Relaxed structures from a DFT study of these cases:
- the sublimation Li8(OtBu)8(s) → Li8(OtBu)8(g); molecular crystal, 1 formula unit per primitive cell
- the sublimation 1/8 Li8(OtBu)8(s) → LiC4H9O(g); molecular crystal, 1 formula unit per primitive cell
- gaseous Li8(OtBu)8 in the saturated vapor over solid Li8(OtBu)8; molecular crystal, 1 formula unit per primitive cell
- gaseous LiC4H9O in the saturated vapor over solid Li8(OtBu)8; molecular crystal, 1 formula unit per primitive cell
- gaseous LiC4H9O, the monomer of Li8(OtBu)8; 1 formula unit per primitive cell

They can include metastable forms, forms that only their symmetry keeps from distorting, and reference structures, such as a clean host or a free molecule. Many lattices were held, and may come from another functional.

The crystal (LiC4H9O), relaxed in rev-vdW-DF2 with the lattice free:
{"group": "I-4", "cell": {"a": 12.798, "c": 12.531}, "sites": [["C", "8g", 0.0071, 0.8195, 0.2056], ["C", "8g", 0.0212, 0.274, 0.5784], ["C", "8g", 0.037, 0.7067, 0.234], ["C", "8g", 0.0392, 0.2961, 0.6978], ["C", "8g", 0.0726, 0.8548, 0.1091], ["C", "8g", 0.0742, 0.6628, 0.5405], ["C", "8g", 0.1094, 0.1771, 0.1745], ["C", "8g", 0.1192, 0.3078, 0.5166], ["H", "8g", 0.0107, 0.3221, 0.3009], ["H", "8g", 0.0258, 0.653, 0.166], ["H", "8g", 0.0307, 0.7244, 0.7453], ["H", "8g", 0.0554, 0.9369, 0.0892], ["H", "8g", 0.0555, 0.3795, 0.7125], ["H", "8g", 0.0563, 0.8071, 0.0378], ["H", "8g", 0.064, 0.5781, 0.5538], ["H", "8g", 0.0876, 0.6745, 0.4544], ["H", "8g", 0.098, 0.8681, 0.8529], ["H", "8g", 0.1063, 0.2505, 0.7274], ["H", "8g", 0.1072, 0.633, 0.9774], ["H", "8g", 0.1119, 0.2869, 0.4318], ["H", "8g", 0.1199, 0.7036, 0.2577], ["H", "8g", 0.1277, 0.2309, 0.1083], ["H", "8g", 0.1446, 0.6883, 0.5841], ["H", "8g", 0.1517, 0.1568, 0.873], ["H", "8g", 0.1585, 0.199, 0.2435], ["H", "8g", 0.1891, 0.2682, 0.5488], ["Li", "8g", 0.0199, 0.9074, 0.6915], ["Li", "8g", 0.0723, 0.8741, 0.4374], ["O", "8g", 0.0025, 0.1653, 0.5616], ["O", "8g", 0.0249, 0.8868, 0.2938]]}

A free molecule (32 C, 72 H, 8 Li and 8 O atoms), relaxed in rev-vdW-DF2:
120
pbc="F F F"
H -3.933 1.478 -0.241
H -4.246 3.078 0.475
H -2.756 2.795 -0.477
H -2.954 3.807 2.576
H -1.6 2.796 3.157
H -1.458 3.703 1.624
H -4.526 1.776 2.719
H -4.052 0.247 1.93
H -3.161 0.846 3.368
H 3.551 -2.07 0.905
H 4.151 -3.225 -0.31
H 3.504 -1.636 -0.823
H 2.476 -4.548 -1.745
H 0.741 -4.126 -1.664
H 1.911 -3.001 -2.411
H 2.5 -4.913 0.801
H 1.864 -3.636 1.873
H 0.76 -4.563 0.804
H -0.676 -2.497 -3.32
H -2 -2.658 -2.138
H -2.354 -2.651 -3.893
H -3.947 -0.639 -3.724
H -3.418 0.814 -2.828
H -3.759 -0.709 -1.959
H -1.867 -0.463 -5.228
H -0.255 -0.323 -4.476
H -1.438 1.02 -4.352
H 1.058 3.089 2.656
H 1.251 1.499 3.438
H 2.449 2.799 3.728
H 4.425 1.38 2.893
H 4.277 0.516 1.335
H 3.306 0.008 2.746
H 3.893 3.6 1.707
H 2.443 3.712 0.673
H 3.839 2.697 0.18
H -4.506 -3.651 2.611
H -3.012 -2.908 3.236
H -4.335 -1.877 2.625
H -3.18 -5.052 0.886
H -1.982 -4.228 -0.147
H -1.712 -4.386 1.623
H -4.767 -1.701 0.133
H -3.895 -2.774 -1
H -5.074 -3.458 0.148
H -0.074 -3.441 5.348
H -1.082 -3.432 3.879
H 0.657 -3.819 3.767
H 2.389 -1.983 4
H 1.743 -1.699 5.639
H 1.885 -0.34 4.495
H -0.596 0.235 4.628
H -1.817 -1.079 4.509
H -0.729 -1.002 5.907
H 3.198 1.486 -5.293
H 2.063 2.381 -4.25
H 1.522 0.911 -5.105
H 4.878 1.195 -3.347
H 4.279 0.579 -1.783
H 3.781 2.198 -2.381
H 2.275 -1.376 -4.309
H 3.52 -1.51 -3.033
H 3.947 -0.843 -4.63
H 1.381 5.606 -2.666
H 2.03 3.959 -2.864
H 2.156 4.785 -1.287
H 0.104 5.059 0.176
H -0.617 6 -1.157
H -1.509 4.624 -0.461
H -1.701 3.414 -2.698
H -0.252 3.266 -3.751
H -0.969 4.859 -3.447
Li -1.963 -0.308 -0.242
Li 1.333 -0.667 1.335
Li 0.674 -0.954 -1.625
Li -0.044 1.929 0.531
C -3.454 2.346 0.245
C -2.148 3.125 2.26
C -3.667 1.148 2.433
C 3.377 -2.465 -0.111
C 1.763 -3.721 -1.59
C 1.761 -4.1 0.879
C -1.72 -2.213 -3.105
C -3.332 -0.283 -2.881
C -1.322 -0.079 -4.35
C 1.798 2.333 2.97
C 3.717 0.88 2.212
C 3.228 3.031 1.039
C -3.793 -2.822 2.464
C -2.473 -4.208 0.84
C -4.293 -2.69 0.022
C -0.085 -3.184 4.276
C 1.645 -1.41 4.579
C -0.783 -0.835 4.819
C 2.369 1.374 -4.575
C 4.001 1.157 -2.68
C 3.156 -0.886 -3.863
C 1.51 4.633 -2.165
C -0.508 4.986 -0.738
C -0.745 3.886 -2.979
C -2.694 1.9 1.506
C 1.956 -3.043 -0.223
C -1.855 -0.682 -3.038
C 2.593 1.825 1.755
C -3.168 -2.848 1.057
C 0.234 -1.696 4.042
C 2.775 0.516 -3.362
C 0.159 4.028 -1.737
O -1.611 1.047 1.136
O 0.999 -1.995 -0.072
O -1.106 -0.183 -1.93
O 1.718 1.131 0.866
O -2.215 -1.805 0.923
O 0.154 -1.387 2.659
O 1.705 0.441 -2.432
O 0.356 2.751 -1.149
Li -1.506 -0.532 2.187
Li -0.404 -2.427 1.133
Li -0.017 1.309 -2.371
Li 1.927 1.649 -0.949

A free molecule (4 C, 9 H, 1 Li and 1 O atoms), relaxed in rev-vdW-DF2:
15
pbc="F F F"
H 0.206 1.865 0.875
H 0.137 1.965 -0.911
H -1.359 1.692 0.024
H 1.964 -0.034 0.653
H 1.564 -1.465 -0.344
H 1.852 0.113 -1.126
H -1.767 -0.548 1.135
H -0.559 -1.853 0.983
H -0.213 -0.431 2.013
Li -1.457 -1.042 -2.637
O -0.725 -0.518 -1.311
C -0.284 1.459 -0.027
C 1.418 -0.378 -0.241
C -0.688 -0.763 1.075
C -0.088 -0.063 -0.16
